Relaxed surfaces of As2CdMg2 (P63mc)

Miller indices refer to the conventional cell with roughly a = 4.4 Å, c = 14.8 Å. A slab's termination, or an adsorbate's site, needn't be the most stable one. Unless it was free, the lattice is the bulk crystal's, which may come from another functional.

A (10-10) slab (12 As, 6 Cd and 12 Mg atoms), relaxed in r2SCAN with the first 10 atoms held:
30
Lattice="4.3759 0 0 0 14.7736 0 0 0 24.4858" pbc="T T F"
Mg 2.188 8.47 10.98
As 2.188 11.063 10.98
Mg 2.188 13.616 10.98
As 0 0.004 12.243
Cd 0 3.174 12.243
As 0 7.391 12.243
Cd 0 10.561 12.243
Mg 2.188 1.083 13.506
As 2.188 3.676 13.506
Mg 2.188 6.229 13.506
As 0 10.95 6.78
Mg 0 8.592 7.743
Mg 0 13.261 7.758
Cd 2.188 10.782 8.299
As 2.188 14.683 8.5
Cd 2.188 2.679 8.619
As 2.188 7.355 8.603
As 0 3.609 9.546
Mg 0 0.957 9.818
Mg 0 6.204 9.761
Mg 0 8.344 14.668
Mg 0 13.591 14.725
As 0 10.996 14.94
Cd 2.188 10.066 15.866
As 2.188 14.742 15.882
As 2.188 7.296 15.986
Cd 2.188 3.395 16.186
Mg 0 1.205 16.743
Mg 0 5.875 16.728
As 0 3.563 17.705

A (21-30) slab (32 As, 16 Cd and 32 Mg atoms), relaxed in r2SCAN:
80
Lattice="11.5776 0 0 0 14.7736 0 0 0 25.3614" pbc="T T F"
As 0.827 11.025 6.731
Mg 0.83 8.507 7.408
As 5.978 3.536 7.671
As 3.212 7.544 7.83
Mg 1.191 13.351 7.805
As 3.357 0.072 7.957
Cd 3.476 2.9 7.979
Cd 3.005 10.445 8.003
As 8.176 11.048 8.18
Mg 5.134 5.908 8.368
Mg 5.694 1.067 8.526
Cd 10.762 10.758 8.844
As 10.711 7.498 9.12
Mg 8.364 8.668 9.084
Mg 8.694 13.303 9.212
As 10.887 14.74 9.235
Cd 10.806 2.686 9.26
As 1.54 3.778 9.411
Mg 1.591 6.381 9.585
Mg 1.788 1.082 9.799
Mg 4.18 8.48 10.109
As 4.258 11.083 10.152
Mg 4.085 13.63 10.192
Cd 6.49 3.709 10.266
As 6.576 7.17 10.44
Cd 6.84 11.142 10.448
As 6.719 14.582 10.615
As 9.027 3.63 10.851
Mg 9.209 6.187 10.893
Mg 9.026 1.05 11.135
Mg 11.529 8.572 11.397
As 0.018 11.164 11.375
Mg 0.087 13.718 11.629
Cd 2.365 3.45 11.925
As 2.457 7.424 11.964
Cd 2.495 10.734 12.043
As 2.545 0.033 12.15
As 4.929 3.569 12.363
Mg 4.862 6.153 12.353
Mg 5.065 0.986 12.566
Mg 7.34 8.373 12.795
As 7.475 10.956 12.999
Mg 7.542 13.54 13.008
As 9.859 7.42 13.211
Cd 9.909 3.347 13.318
As 9.947 0.037 13.398
Cd 10.039 10.837 13.437
Mg 0.74 6.332 13.733
Mg 0.876 1.185 13.964
As 0.809 3.777 13.986
Mg 3.379 8.436 14.226
As 3.377 11.017 14.511
Mg 3.196 13.574 14.469
As 5.685 7.195 14.747
Cd 5.565 3.755 14.914
As 5.828 14.557 14.922
Cd 5.915 11.096 15.095
As 8.146 3.696 15.21
Mg 8.32 6.243 15.169
Mg 8.224 1.093 15.252
Mg 10.616 8.469 15.562
Mg 10.814 13.768 15.776
As 10.865 11.165 15.95
Mg 3.71 5.916 16.15
As 1.517 7.353 16.126
Cd 1.598 10.073 16.101
As 1.694 0.111 16.241
Mg 4.041 1.281 16.277
Cd 1.643 3.371 16.517
Mg 6.71 8.454 16.836
Mg 7.271 13.295 16.994
As 4.229 3.661 17.182
Cd 9.4 3.058 17.359
As 9.048 7.459 17.405
Cd 8.928 10.287 17.383
As 9.193 0.157 17.532
Mg 11.214 5.965 17.556
As 6.427 10.922 17.691
Mg 11.574 1.12 17.954
As 0 3.638 18.631

A (11-20) slab (20 As, 10 Cd and 20 Mg atoms), relaxed in r2SCAN:
50
Lattice="7.5793 0 0 0 14.7736 0 0 0 23.1318" pbc="T T F"
As 2.646 3.593 6.72
As 4.934 10.979 6.72
As 0.118 0.157 7.353
As 7.461 7.543 7.353
Cd 0.226 2.974 7.463
Cd 7.353 10.361 7.463
Mg 2.546 1.118 7.557
Mg 1.871 5.907 7.593
Mg 5.033 8.505 7.557
Mg 5.709 13.293 7.593
Cd 3.626 3.792 9.182
Cd 3.954 11.179 9.182
As 6.227 3.746 9.338
As 1.353 11.133 9.338
Mg 6.302 1.119 9.423
Mg 6.346 6.309 9.416
As 3.636 7.171 9.377
Mg 1.278 8.506 9.423
Mg 1.233 13.696 9.416
As 3.943 14.558 9.377
As 0.067 0.081 11.566
Mg 2.724 0.975 11.566
Cd 7.516 3.232 11.566
As 2.523 3.556 11.566
Mg 2.315 6.141 11.566
As 7.512 7.468 11.566
Mg 4.856 8.362 11.566
Cd 0.063 10.618 11.566
As 5.056 10.943 11.566
Mg 5.264 13.528 11.566
Mg 6.302 1.119 13.709
Mg 6.346 6.309 13.716
Mg 1.278 8.506 13.709
Mg 1.233 13.696 13.716
As 6.227 3.746 13.794
As 3.636 7.171 13.755
As 1.353 11.133 13.794
As 3.943 14.558 13.755
Cd 3.626 3.792 13.95
Cd 3.954 11.179 13.95
Mg 1.871 5.907 15.539
Mg 5.709 13.293 15.539
Mg 2.546 1.118 15.575
Mg 5.033 8.505 15.575
Cd 0.226 2.974 15.669
Cd 7.353 10.361 15.669
As 0.118 0.157 15.779
As 7.461 7.543 15.779
As 2.646 3.593 16.411
As 4.934 10.979 16.411

A (20-21) slab (24 As, 12 Cd and 24 Mg atoms), relaxed in r2SCAN with the first 25 atoms held:
60
Lattice="4.3759 0 0 2.188 29.7892 0 0 0 25.998" pbc="T T F"
Mg 2.188 7.598 10.949
As 4.376 17.657 10.965
As 2.188 28.829 11.125
As 2.188 10.169 11.279
Mg 4.376 20.189 11.29
Cd 4.376 2.184 11.528
Mg 2.188 12.702 11.603
As 4.376 6.367 12.065
Cd 4.376 9.511 12.468
Mg 4.376 29.739 12.515
As 2.188 2.521 12.845
Mg 2.188 22.251 12.828
As 4.376 13.694 13.004
Mg 2.188 5.053 13.17
As 2.188 24.823 13.158
Cd 4.376 16.838 13.408
Mg 2.188 27.355 13.483
As 4.376 21.02 13.944
Cd 4.376 24.164 14.347
Mg 2.188 14.603 14.394
Mg 4.376 7.116 14.708
As 2.188 17.175 14.724
As 4.376 28.347 14.884
As 4.376 9.687 15.038
Mg 2.188 19.707 15.049
As 4.376 10.666 7.101
As 4.376 29.275 7.376
Mg 4.376 8.186 7.703
Cd 2.188 2.018 8.138
As 2.188 6.903 8.432
Mg 4.376 12.813 8.368
Mg 4.376 0.157 8.515
Cd 2.188 10.219 8.571
As 4.376 3.035 9.044
As 4.376 25.342 9.076
As 2.188 14.147 9.315
Mg 4.376 5.542 9.39
Mg 4.376 27.893 9.57
Mg 4.376 22.922 9.772
Cd 2.188 16.866 9.89
As 2.188 21.469 10.366
Cd 2.188 25.443 10.449
Mg 4.376 14.974 10.732
Mg 4.376 12.256 15.295
Cd 2.188 2.297 15.503
Mg 2.188 29.76 15.685
As 2.188 5.916 15.827
Cd 2.188 8.751 15.976
Mg 4.376 26.317 16.267
Mg 4.376 4.509 16.477
Mg 4.376 21.593 16.469
As 2.188 13.195 16.622
As 4.376 2.061 17.073
Cd 2.188 16.487 17.342
As 4.376 24.126 17.391
Mg 4.376 14.266 17.658
As 2.188 20.365 17.67
Cd 2.188 23.013 18.101
Mg 4.376 18.851 18.197
As 4.376 16.468 18.909
